Relaxed structures: Pca21 ZrO2(110) on P-3m1 Ba3MgNb2O9(11-20)

2 cells of ZrO2(110) on 1 of Ba3MgNb2O9(11-20), with [1-10] along [0001]; the film is strained by −1.9% and −3.3% in the plane and +2.2% along its normal. The learned potential PET-MAD placed the film on the substrate, for up to three pairs of terminations. DFT then relaxed up to 6 Å on each side of the interface, with the rest of the substrate held and the rest of the film rigid, and the same atoms of each slab alone.

The interface (21 Ba, 7 Mg, 14 Nb, 143 O and 40 Zr atoms), relaxed in r2SCAN+rVV10:
225
Lattice="7.0718 0 0 0 9.9798 0 0 0 51.84" pbc="T T F"
O 4.806 4.136 6.544
O 2.356 5.951 6.623
O 0.17 2.381 6.831
Ba 2.38 3.408 7.552
Nb 5.79 3.184 7.72
O 4.673 1.572 7.817
O 2.204 8.438 7.833
Ba 4.766 6.402 7.88
Ba 0.015 0.077 8.027
O 0.069 5.145 7.953
Nb 1.397 6.604 8.007
Mg 3.486 9.957 8.2
O 2.245 0.911 9.339
O 4.799 4.097 9.278
O 7.027 7.564 9.253
O 4.769 9.073 9.339
O 2.428 5.938 9.387
O 6.997 2.426 9.495
Nb 1.239 1.742 10.785
Ba 4.705 1.726 10.789
O 2.304 3.313 10.801
Mg 3.589 4.96 10.782
Ba 7.038 4.958 10.75
O 4.804 6.685 10.809
Nb 5.828 8.313 10.795
O 0.001 9.942 10.801
Ba 2.358 8.35 10.879
O 2.307 0.854 12.199
O 0 2.495 12.238
O 0 7.485 12.238
O 4.765 9.126 12.199
O 4.765 4.136 12.277
O 2.307 5.844 12.277
Ba 0 0 13.678
Mg 3.536 0 13.678
O 4.765 1.708 13.678
Ba 2.356 3.327 13.678
Nb 5.804 3.327 13.678
O 0 4.99 13.678
Nb 1.267 6.653 13.678
Ba 4.716 6.653 13.678
O 2.307 8.271 13.678
O 0 2.495 15.119
O 4.765 4.136 15.08
O 2.307 5.844 15.08
O 0 7.485 15.119
O 2.307 0.854 15.158
O 4.765 9.126 15.158
O 0 0 16.559
Nb 1.267 1.663 16.559
Ba 4.716 1.663 16.559
O 2.307 3.282 16.559
Ba 0 4.99 16.559
Mg 3.536 4.99 16.559
O 4.765 6.698 16.559
Ba 2.356 8.316 16.559
Nb 5.804 8.316 16.559
O 2.307 0.854 17.961
O 0 2.495 18
O 4.765 4.136 18.039
O 2.307 5.844 18.039
O 0 7.485 18
O 4.765 9.126 17.961
Ba 0 0 19.44
Mg 3.536 0 19.44
O 4.765 1.708 19.44
Ba 2.356 3.327 19.44
Nb 5.804 3.327 19.44
O 0 4.99 19.44
Nb 1.267 6.653 19.44
Ba 4.716 6.653 19.44
O 2.307 8.271 19.44
O 4.765 4.136 20.842
O 2.307 5.844 20.842
O 2.307 0.854 20.92
O 0 2.495 20.881
O 0 7.485 20.881
O 4.765 9.126 20.92
Ba 4.736 1.683 22.339
O 2.316 3.267 22.342
Ba 7.064 4.939 22.287
Mg 3.564 4.981 22.346
O 4.771 6.709 22.332
Ba 2.366 8.347 22.28
Nb 5.798 8.356 22.287
O 0.022 9.954 22.272
Nb 1.261 1.633 22.375
O 0.013 2.489 23.724
O 0.027 7.447 23.692
O 4.793 9.115 23.69
O 2.322 0.863 23.793
O 4.84 4.134 23.777
O 2.413 5.749 24.059
O 4.828 1.679 25.139
O -0.001 5.059 25.131
Nb 1.089 6.781 25.059
O 2.284 8.245 25.085
Mg 3.586 9.845 25.106
Ba 2.4 3.316 25.161
Nb 5.851 3.315 25.208
Ba 4.693 6.594 25.242
Ba 6.773 0.161 26.063
O 0.22 2.726 26.507
O 4.642 4.02 26.528
O 4.598 8.855 26.507
O 0.191 7.415 26.652
O 2.405 4.504 28.103
O 2.331 9.546 28.101
O 5.276 1.476 28.221
O 2.587 2.046 28.3
O 2.774 7.019 28.262
Zr 0.855 3.251 28.422
Zr 4.126 8.523 28.376
Zr 4.269 3.205 28.457
Zr 0.918 8.112 28.474
O 6.132 4.227 28.771
O 6.181 9.007 28.781
O 0.539 6.441 29.495
O 0.506 1.565 29.57
Zr 2.532 5.721 29.916
Zr 2.406 0.794 29.968
Zr 5.834 0.725 30.106
O 4.479 6.961 30.143
O 4.099 4.432 30.302
Zr 5.978 5.576 30.299
O 4.027 9.458 30.275
O 4.181 1.983 30.414
O 1.275 4.042 30.423
O 1.34 8.956 30.396
O 2.035 6.462 31.806
O 6.147 9.399 31.831
O 1.918 1.397 31.893
O 6.155 4.402 31.925
O 6.302 1.908 31.981
O 6.352 6.888 32.02
Zr 4.518 8.134 32.032
Zr 4.486 3.142 32.119
Zr 0.875 3.172 32.233
Zr 0.897 8.205 32.222
O 2.761 3.893 32.791
O 2.803 8.887 32.779
O 4.216 1.363 33.192
O 4.216 6.352 33.192
Zr 6.113 0.696 33.764
Zr 6.113 5.686 33.764
Zr 2.467 0.677 33.903
Zr 2.467 5.667 33.903
O 0.685 4.406 34.021
O 0.685 9.396 34.021
O 0.8 1.933 34.121
O 5.109 3.828 34.095
O 0.8 6.923 34.121
O 5.109 8.818 34.095
O 5.564 1.335 35.622
O 2.8 4.434 35.596
O 5.564 6.325 35.622
O 2.8 9.424 35.596
O 2.915 1.916 35.696
O 2.915 6.906 35.696
Zr 1.132 3.171 35.815
Zr 1.132 8.161 35.815
Zr 4.559 3.19 35.952
Zr 4.559 8.18 35.952
O 6.455 3.857 36.525
O 6.455 8.847 36.525
O 0.822 1.363 36.924
O 0.822 6.352 36.924
Zr 2.72 0.696 37.496
Zr 2.72 5.686 37.496
Zr 6.145 0.677 37.635
Zr 6.145 5.667 37.635
O 1.715 3.828 37.827
O 4.363 4.406 37.754
O 1.715 8.818 37.827
O 4.363 9.396 37.754
O 4.478 1.933 37.853
O 4.478 6.923 37.853
O 6.478 4.434 39.328
O 6.478 9.424 39.328
O 2.17 1.335 39.354
O 6.593 1.916 39.428
O 2.17 6.325 39.354
O 6.593 6.906 39.428
Zr 4.81 3.171 39.547
Zr 4.81 8.161 39.547
Zr 1.165 3.19 39.684
Zr 1.165 8.18 39.684
O 3.061 3.857 40.257
O 3.061 8.847 40.257
O 4.506 1.375 40.663
O 4.506 6.365 40.663
Zr 6.417 0.67 41.173
Zr 6.417 5.66 41.173
Zr 2.726 0.698 41.32
Zr 2.726 5.688 41.32
O 5.361 3.85 41.549
O 0.98 4.407 41.459
O 5.361 8.84 41.549
O 0.98 9.397 41.459
O 1.063 1.931 41.606
O 1.063 6.921 41.606
O 3.087 4.462 43.041
O 3.087 9.452 43.041
O 5.921 1.411 43.057
O 3.151 1.921 43.127
O 5.921 6.401 43.057
O 3.151 6.911 43.127
Zr 1.42 3.211 43.415
Zr 1.42 8.201 43.415
Zr 4.803 3.197 43.451
Zr 4.803 8.187 43.451
O 6.695 3.969 43.827
O 6.695 8.959 43.827
Zr 3.036 0.646 44.812
O 1.096 1.616 44.771
Zr 3.036 5.636 44.812
O 1.096 6.605 44.771
Zr 6.324 0.705 44.869
Zr 6.324 5.694 44.869
O 4.667 4.43 45.113
O 4.667 9.42 45.113
O 1.857 4.121 45.24
O 1.857 9.111 45.24
O 4.768 1.894 45.3
O 4.768 6.884 45.3

The strained slab of Pca21 ZrO2(110) alone (80 O and 40 Zr atoms), relaxed in r2SCAN+rVV10:
120
Lattice="7.0718 0 0 0 9.9798 0 0 0 30.24" pbc="T T F"
O 2.483 4.386 6.546
O 2.483 9.376 6.546
O 5.445 1.643 6.606
O 5.445 6.633 6.606
O 2.611 1.926 6.734
O 2.611 6.916 6.734
Zr 4.24 3.133 7.02
Zr 0.929 3.185 6.961
Zr 4.24 8.123 7.02
Zr 0.929 8.175 6.961
O 6.173 4.125 7.083
O 6.173 9.115 7.083
O 0.582 1.483 8.033
O 0.582 6.473 8.033
Zr 2.467 0.694 8.385
Zr 5.862 0.71 8.44
Zr 2.467 5.684 8.385
Zr 5.862 5.7 8.44
O 4.118 4.407 8.709
O 4.118 9.397 8.709
O 4.195 1.957 8.798
O 1.339 3.904 8.782
O 4.195 6.947 8.798
O 1.339 8.894 8.782
O 6.207 4.432 10.239
O 6.207 9.422 10.239
O 1.921 1.355 10.296
O 1.921 6.345 10.296
O 6.299 1.915 10.39
O 6.299 6.905 10.39
Zr 4.548 3.189 10.519
Zr 4.548 8.179 10.519
Zr 0.863 3.166 10.662
Zr 0.863 8.156 10.662
O 2.772 3.866 11.182
O 2.772 8.856 11.182
O 4.214 1.362 11.588
O 4.214 6.351 11.588
Zr 6.112 0.696 12.16
Zr 6.112 5.685 12.16
Zr 2.465 0.676 12.299
Zr 2.465 5.666 12.299
O 0.683 4.405 12.417
O 0.683 9.395 12.417
O 0.798 1.932 12.517
O 5.107 3.827 12.491
O 0.798 6.922 12.517
O 5.107 8.817 12.491
O 5.562 1.334 14.018
O 2.798 4.433 13.992
O 5.562 6.324 14.018
O 2.798 9.423 13.992
O 2.913 1.915 14.092
O 2.913 6.905 14.092
Zr 1.13 3.171 14.211
Zr 1.13 8.16 14.211
Zr 4.557 3.189 14.348
Zr 4.557 8.179 14.348
O 6.453 3.857 14.921
O 6.453 8.846 14.921
O 0.82 1.362 15.32
O 0.82 6.351 15.32
Zr 2.718 0.696 15.892
Zr 2.718 5.685 15.892
Zr 6.143 0.676 16.031
Zr 6.143 5.666 16.031
O 4.361 4.405 16.15
O 4.361 9.395 16.15
O 4.476 1.932 16.25
O 1.713 3.827 16.223
O 4.476 6.922 16.25
O 1.713 8.817 16.223
O 6.476 4.433 17.724
O 6.476 9.423 17.724
O 2.168 1.334 17.75
O 6.591 1.915 17.824
O 2.168 6.324 17.75
O 6.591 6.905 17.824
Zr 4.808 3.171 17.943
Zr 4.808 8.16 17.943
Zr 1.163 3.189 18.08
Zr 1.163 8.179 18.08
O 3.059 3.857 18.653
O 3.059 8.846 18.653
O 4.504 1.374 19.059
O 4.504 6.364 19.059
Zr 6.415 0.67 19.569
Zr 6.415 5.66 19.569
Zr 2.724 0.697 19.716
Zr 2.724 5.687 19.716
O 5.36 3.849 19.945
O 0.979 4.406 19.855
O 5.36 8.839 19.945
O 0.979 9.396 19.855
O 1.061 1.931 20.002
O 1.061 6.92 20.002
O 3.085 4.461 21.437
O 3.085 9.451 21.437
O 5.919 1.41 21.453
O 3.15 1.92 21.523
O 5.919 6.4 21.453
O 3.15 6.91 21.523
Zr 1.418 3.21 21.811
Zr 4.801 3.196 21.847
Zr 1.418 8.2 21.811
Zr 4.801 8.186 21.847
O 6.693 3.968 22.223
O 6.693 8.958 22.223
Zr 3.034 0.645 23.208
O 1.094 1.615 23.167
Zr 3.034 5.635 23.208
O 1.094 6.604 23.167
Zr 6.322 0.704 23.265
Zr 6.322 5.693 23.265
O 4.665 4.429 23.509
O 4.665 9.419 23.509
O 1.855 4.12 23.636
O 1.855 9.11 23.636
O 4.766 1.893 23.696
O 4.766 6.883 23.696

The interface (21 Ba, 7 Mg, 14 Nb, 143 O and 40 Zr atoms), relaxed in r2SCAN+rVV10:
225
Lattice="7.0718 0 0 0 9.9798 0 0 0 53.76" pbc="T T F"
O 4.806 4.136 7.141
O 2.356 5.951 7.22
O 0.17 2.381 7.428
Ba 2.38 3.408 8.149
Nb 5.79 3.184 8.317
O 4.673 1.572 8.414
O 2.204 8.438 8.43
Ba 4.766 6.402 8.477
Ba 0.015 0.077 8.623
O 0.069 5.145 8.55
Nb 1.397 6.604 8.604
Mg 3.486 9.957 8.796
O 7.027 7.564 9.85
O 2.245 0.911 9.936
O 4.799 4.097 9.875
O 4.769 9.073 9.936
O 2.428 5.938 9.984
O 6.997 2.426 10.092
Ba 7.038 4.958 11.347
Nb 1.239 1.742 11.382
Ba 4.705 1.726 11.386
O 2.304 3.313 11.398
Mg 3.589 4.96 11.379
O 4.804 6.685 11.406
Nb 5.828 8.313 11.392
O 0.001 9.942 11.398
Ba 2.358 8.35 11.476
O 2.307 0.854 12.796
O 0 2.495 12.835
O 0 7.485 12.835
O 4.765 9.126 12.796
O 4.765 4.136 12.874
O 2.307 5.844 12.874
Ba 0 0 14.275
Mg 3.536 0 14.275
O 4.765 1.708 14.275
Ba 2.356 3.327 14.275
Nb 5.804 3.327 14.275
O 0 4.99 14.275
Nb 1.267 6.653 14.275
Ba 4.716 6.653 14.275
O 2.307 8.271 14.275
O 0 2.495 15.716
O 4.765 4.136 15.677
O 2.307 5.844 15.677
O 0 7.485 15.716
O 2.307 0.854 15.755
O 4.765 9.126 15.755
O 0 0 17.156
Nb 1.267 1.663 17.156
Ba 4.716 1.663 17.156
O 2.307 3.282 17.156
Ba 0 4.99 17.156
Mg 3.536 4.99 17.156
O 4.765 6.698 17.156
Ba 2.356 8.316 17.156
Nb 5.804 8.316 17.156
O 2.307 0.854 18.558
O 0 2.495 18.597
O 4.765 4.136 18.636
O 2.307 5.844 18.636
O 0 7.485 18.597
O 4.765 9.126 18.558
Ba 0 0 20.037
Mg 3.536 0 20.037
O 4.765 1.708 20.037
Ba 2.356 3.327 20.037
Nb 5.804 3.327 20.037
O 0 4.99 20.037
Nb 1.267 6.653 20.037
Ba 4.716 6.653 20.037
O 2.307 8.271 20.037
O 4.765 4.136 21.439
O 2.307 5.844 21.439
O 2.307 0.854 21.517
O 0 2.495 21.478
O 0 7.485 21.478
O 4.765 9.126 21.517
Nb 1.238 1.695 22.912
Ba 4.7 1.68 22.874
O 2.312 3.292 22.899
Mg 3.542 4.988 22.916
Ba 7.064 4.994 22.937
O 4.789 6.693 22.927
Ba 2.358 8.329 22.91
Nb 5.818 8.338 22.927
O 7.055 9.964 22.929
O 2.28 0.87 24.312
O 0.007 2.512 24.273
O 0.078 7.485 24.346
O 4.776 4.147 24.373
O 4.799 9.014 24.42
O 2.347 5.836 24.502
O 4.949 1.512 25.531
Mg 3.481 0.092 25.698
Ba 4.764 6.554 25.744
O 2.304 8.34 25.745
Nb 5.678 3.224 25.803
Ba 2.146 3.39 25.757
O 7.063 5.044 25.829
Nb 1.257 6.723 25.815
Ba 0.097 0.033 25.914
O 4.343 3.606 27.038
O 7.059 2.505 27.108
O 6.948 7.524 27.091
O 2.72 1.107 27.271
O 2.472 6.214 27.394
Zr 3.55 2.124 28.685
O 4.88 8.396 28.813
O 5.387 0.9 28.868
Zr 3.312 7.108 29.001
Zr 6.641 7.272 29.044
Zr 6.89 2.333 29.089
O 5.129 5.91 29.106
O 1.87 3.28 29.24
O 1.646 8.293 29.227
O 5.169 3.331 29.307
O 3.072 0.921 30.362
O 2.899 6.051 30.635
Zr 5.138 9.784 30.584
O 0.202 0.939 30.674
O 0.155 5.925 30.689
O 6.723 8.443 30.725
Zr 5.315 4.666 30.826
O 6.991 3.424 30.871
Zr 1.669 9.46 30.915
Zr 1.71 4.448 31.029
O 3.593 8.532 31.211
O 3.595 3.671 31.454
O 5.063 1.329 31.986
O 5.044 6.318 32.078
Zr 6.938 2.042 32.571
Zr 6.876 7.108 32.562
Zr 3.343 2.075 32.737
Zr 3.285 7.042 32.695
O 1.532 8.327 32.729
O 1.702 0.799 32.828
O 1.536 3.3 32.852
O 5.84 3.836 32.939
O 1.627 5.794 32.893
O 5.848 8.873 32.953
O 6.375 1.411 34.416
O 3.611 3.302 34.391
O 6.375 6.401 34.416
O 3.611 8.292 34.391
O 3.727 0.83 34.49
O 3.727 5.82 34.49
Zr 1.944 4.564 34.609
Zr 1.944 9.554 34.609
Zr 5.37 4.546 34.746
Zr 5.37 9.536 34.746
O 0.195 3.878 35.319
O 0.195 8.868 35.319
O 1.633 1.383 35.718
O 1.633 6.373 35.718
Zr 3.531 2.049 36.29
Zr 3.531 7.039 36.29
Zr 6.956 2.068 36.429
Zr 6.956 7.058 36.429
O 5.174 3.329 36.548
O 5.174 8.319 36.548
O 5.289 0.813 36.648
O 2.526 3.907 36.621
O 5.289 5.803 36.648
O 2.526 8.897 36.621
O 2.981 1.411 38.148
O 0.217 3.302 38.123
O 2.981 6.401 38.148
O 0.217 8.292 38.123
O 0.333 0.83 38.223
O 0.333 5.82 38.223
Zr 5.622 4.564 38.342
Zr 5.622 9.554 38.342
Zr 1.976 4.546 38.478
Zr 1.976 9.536 38.478
O 3.873 3.878 39.051
O 3.873 8.868 39.051
O 5.311 1.383 39.45
O 5.311 6.373 39.45
Zr 0.137 2.049 40.023
Zr 0.137 7.039 40.023
Zr 3.562 2.068 40.161
Zr 3.562 7.058 40.161
O 1.781 3.329 40.28
O 1.781 8.319 40.28
O 1.895 0.813 40.38
O 6.204 3.907 40.354
O 1.895 5.803 40.38
O 6.204 8.897 40.354
O 3.895 3.306 41.849
O 3.895 8.296 41.849
O 4.006 0.822 41.936
O 6.647 1.415 41.882
O 4.006 5.812 41.936
O 6.647 6.405 41.882
Zr 2.21 4.572 42.038
Zr 2.21 9.562 42.038
Zr 5.686 4.558 42.19
Zr 5.686 9.548 42.19
O 0.495 3.905 42.836
O 0.495 8.895 42.836
O 1.887 1.427 43.124
O 1.887 6.417 43.124
Zr 3.799 2.039 43.718
Zr 3.799 7.029 43.718
Zr 0.22 2.064 44.044
O 5.483 3.295 44.02
O 2.879 3.998 44.046
Zr 0.22 7.054 44.044
O 5.483 8.285 44.02
O 2.879 8.988 44.046
O 5.539 0.814 44.12
O 5.539 5.803 44.12
O 3.118 1.52 45.504
O 3.118 6.51 45.504
Zr 5.938 4.501 45.646
Zr 5.938 9.491 45.646
O 0.471 0.797 45.746
O 0.546 3.337 45.682
O 0.471 5.787 45.746
O 0.546 8.327 45.682
Zr 2.373 4.688 45.792
Zr 2.373 9.678 45.792
O 4.212 4.27 46.626
O 4.212 9.26 46.626

The strained slab of Pca21 ZrO2(110) alone (80 O and 40 Zr atoms), relaxed in r2SCAN+rVV10:
120
Lattice="7.0718 0 0 0 9.9798 0 0 0 32" pbc="T T F"
O 1.285 1.785 6.753
O 1.285 6.775 6.753
Zr 3.115 2.182 7.584
O 5.014 3.296 7.65
Zr 3.115 7.171 7.584
O 5.014 8.286 7.65
O 4.94 0.845 7.706
Zr 6.621 2.015 7.729
O 4.94 5.835 7.706
Zr 6.621 7.005 7.729
O 2.396 4.019 7.897
O 2.396 9.008 7.897
O 2.603 1.51 9.34
O 7.021 3.305 9.264
Zr 5.263 4.561 9.346
O 2.603 6.5 9.34
O 7.021 8.295 9.264
Zr 5.263 9.551 9.346
O 0.005 0.8 9.355
O 0.005 5.79 9.355
Zr 1.689 4.536 9.666
Zr 1.689 9.526 9.666
O 3.599 3.938 10.282
O 3.599 8.928 10.282
O 4.995 1.431 10.534
O 4.995 6.421 10.534
Zr 6.878 2.062 11.191
Zr 6.878 7.052 11.191
Zr 3.277 2.082 11.342
Zr 3.277 7.072 11.342
O 1.591 0.813 11.537
O 1.48 3.316 11.453
O 5.918 3.925 11.505
O 1.591 5.803 11.537
O 1.48 8.306 11.453
O 5.918 8.915 11.505
O 6.36 1.415 13.032
O 3.596 3.306 13.007
O 6.36 6.405 13.032
O 3.596 8.296 13.007
O 3.712 0.834 13.106
O 3.712 5.824 13.106
Zr 1.929 4.568 13.225
Zr 1.929 9.558 13.225
Zr 5.355 4.55 13.362
Zr 5.355 9.54 13.362
O 0.18 3.882 13.935
O 0.18 8.872 13.935
O 1.618 1.387 14.334
O 1.618 6.377 14.334
Zr 3.516 2.053 14.906
Zr 3.516 7.043 14.906
Zr 6.941 2.072 15.045
Zr 6.941 7.062 15.045
O 5.159 3.333 15.164
O 2.511 3.911 15.238
O 5.159 8.323 15.164
O 2.511 8.901 15.238
O 5.274 0.817 15.264
O 5.274 5.807 15.264
O 0.202 3.306 16.739
O 0.202 8.296 16.739
O 0.318 0.834 16.838
O 2.966 1.415 16.764
O 0.318 5.824 16.838
O 2.966 6.405 16.764
Zr 5.606 4.568 16.957
Zr 5.606 9.558 16.957
Zr 1.961 4.55 17.094
Zr 1.961 9.54 17.094
O 3.858 3.882 17.667
O 3.858 8.872 17.667
O 5.296 1.387 18.066
O 5.296 6.377 18.066
Zr 0.122 2.053 18.639
Zr 0.122 7.043 18.639
Zr 3.547 2.072 18.777
Zr 3.547 7.062 18.777
O 1.765 3.333 18.896
O 1.765 8.323 18.896
O 1.88 0.817 18.996
O 6.189 3.911 18.97
O 1.88 5.807 18.996
O 6.189 8.901 18.97
O 6.632 1.419 20.498
O 3.88 3.31 20.465
O 6.632 6.409 20.498
O 3.88 8.3 20.465
O 3.991 0.826 20.552
O 3.991 5.816 20.552
Zr 2.195 4.576 20.654
Zr 2.195 9.566 20.654
Zr 5.67 4.562 20.806
Zr 5.67 9.552 20.806
O 0.48 3.909 21.452
O 0.48 8.899 21.452
O 1.872 1.431 21.74
O 1.872 6.421 21.74
Zr 3.784 2.043 22.334
Zr 3.784 7.033 22.334
O 5.468 3.299 22.637
O 5.468 8.289 22.637
O 5.524 0.817 22.736
Zr 0.205 2.068 22.66
O 2.863 4.002 22.662
O 5.524 5.807 22.736
Zr 0.205 7.058 22.66
O 2.863 8.992 22.662
O 3.103 1.524 24.12
O 3.103 6.514 24.12
O 0.531 3.341 24.298
Zr 5.923 4.505 24.262
O 0.531 8.331 24.298
Zr 5.923 9.495 24.262
O 0.456 0.801 24.362
Zr 2.358 4.692 24.408
O 0.456 5.791 24.362
Zr 2.358 9.682 24.408
O 4.197 4.274 25.242
O 4.197 9.264 25.242
